Relaxed crystal structures

Nb4ZnGaC2 (P-6m2), relaxed in r2SCAN:
{"group": "P-6m2", "cell": {"a": 3.148, "c": 13.539}, "sites": [["Nb", "2g", 0, 0, 0.3398], ["Nb", "2h", "1/3", "2/3", 0.1622], ["Zn", "1a", 0, 0, 0], ["Ga", "1d", "1/3", "2/3", 0.5], ["C", "2i", "2/3", "1/3", 0.2492]]}

NbGa3 (I4/mmm), relaxed in r2SCAN:
{"group": "I4/mmm", "cell": {"a": 3.791, "c": 8.721}, "sites": [["Nb", "2a", 0, 0, 0], ["Ga", "2b", 0, 0, 0.5], ["Ga", "4d", 0, 0.5, 0.25]]}

NbZn2Ga (P4/mmm), relaxed in r2SCAN:
{"group": "P4/mmm", "cell": {"a": 3.875, "c": 3.988}, "sites": [["Nb", "1a", 0, 0, 0], ["Ga", "1c", 0.5, 0.5, 0], ["Zn", "2e", 0, 0.5, 0.5]]}

NbZnGa2 (P4/mmm), relaxed in r2SCAN:
{"group": "P4/mmm", "cell": {"a": 3.985, "c": 3.862}, "sites": [["Nb", "1a", 0, 0, 0], ["Zn", "1c", 0.5, 0.5, 0], ["Ga", "2e", 0, 0.5, 0.5]]}

NbZnGa2 (I4/mmm), relaxed in r2SCAN:
{"group": "I4/mmm", "cell": {"a": 3.787, "c": 8.681}, "sites": [["Nb", "2a", 0, 0, 0], ["Zn", "2b", 0, 0, 0.5], ["Ga", "4d", 0, 0.5, 0.25]]}

Nb2Zn5Ga (I4/mmm), relaxed in r2SCAN:
{"group": "I4/mmm", "cell": {"a": 5.489, "c": 7.906}, "sites": [["Ga", "2a", 0, 0, 0], ["Zn", "2b", 0, 0, 0.5], ["Nb", "4c", 0, 0.5, 0], ["Zn", "8f", 0.25, 0.25, 0.25]]}

Nb2Zn3Ga3 (R-3m), relaxed in r2SCAN:
{"group": "R-3m", "cell": {"a": 5.555, "c": 13.562}, "sites": [["Nb", "3a", 0, 0, 0], ["Nb", "3b", 0, 0, 0.5], ["Zn", "9e", 0.5, 0, 0], ["Ga", "9d", 0.5, 0, 0.5]]}

NbZn2Ga (P42/mmc), relaxed in r2SCAN:
{"group": "P4_2/mmc", "cell": {"a": 3.931, "c": 7.741}, "sites": [["Nb", "2e", 0, 0, 0.25], ["Zn", "2f", 0.5, 0.5, 0.25], ["Ga", "2c", 0, 0.5, 0], ["Zn", "2d", 0, 0.5, 0.5]]}

NbZn2Ga (I4/mmm), relaxed in r2SCAN:
{"group": "I4/mmm", "cell": {"a": 3.715, "c": 9.067}, "sites": [["Nb", "2a", 0, 0, 0], ["Ga", "2b", 0, 0, 0.5], ["Zn", "4d", 0, 0.5, 0.25]]}
